Relaxed crystal structures

ZnFe2O4 (Imma), relaxed in r2SCAN+U:
{"group": "Imma", "cell": {"a": 5.949, "b": 5.922, "c": 8.454}, "sites": [["Zn", "4a", 0, 0, 0], ["Fe", "4c", 0.25, 0.25, 0.25], ["Fe", "4e", 0, 0.25, 0.6191], ["O", "8h", 0, 0.0142, 0.2515], ["O", "8i", 0.2431, 0.25, 0.0129]]}
